Relaxed structures: Cu7In3 with Zn on 6 of 28 Cu sites and Ga on 2 of 12 In sites

The cell and atoms relaxed within their starting symmetry. The learned potential PET-MAD chose the sites of any additives.

The crystal (Cu22Ga2In10Zn6), relaxed in r2SCAN:
{"group": "P-1", "cell": {"a": 6.734, "b": 9.002, "c": 10.074, "alpha": 106.36, "beta": 96.98, "gamma": 91.18}, "sites": [["Cu", "1a", 0, 0, 0], ["Cu", "1b", 0, 0, 0.5], ["Cu", "2i", 0.0299, 0.9747, 0.7463], ["Cu", "2i", 0.1506, 0.2476, 0.7141], ["Cu", "2i", 0.1587, 0.5773, 0.235], ["Cu", "2i", 0.1727, 0.5374, 0.7018], ["Cu", "2i", 0.2831, 0.4627, 0.4495], ["Cu", "2i", 0.2863, 0.1564, 0.4294], ["Cu", "2i", 0.2934, 0.1521, 0.9417], ["Cu", "2i", 0.3319, 0.0123, 0.1682], ["Cu", "2i", 0.4435, 0.7144, 0.1452], ["Cu", "2i", 0.4672, 0.4152, 0.1501], ["Ga", "2i", 0.4762, 0.3598, 0.6324], ["In", "2i", 0.0523, 0.7003, 0.5135], ["In", "2i", 0.1309, 0.2723, 0.1935], ["In", "2i", 0.2207, 0.4738, 0.9495], ["In", "2i", 0.333, 0.8407, 0.9059], ["In", "2i", 0.3735, 0.0106, 0.6421], ["Zn", "2i", 0.0703, 0.7726, 0.0939], ["Zn", "2i", 0.238, 0.8631, 0.3436], ["Zn", "2i", 0.4467, 0.6992, 0.6453]]}
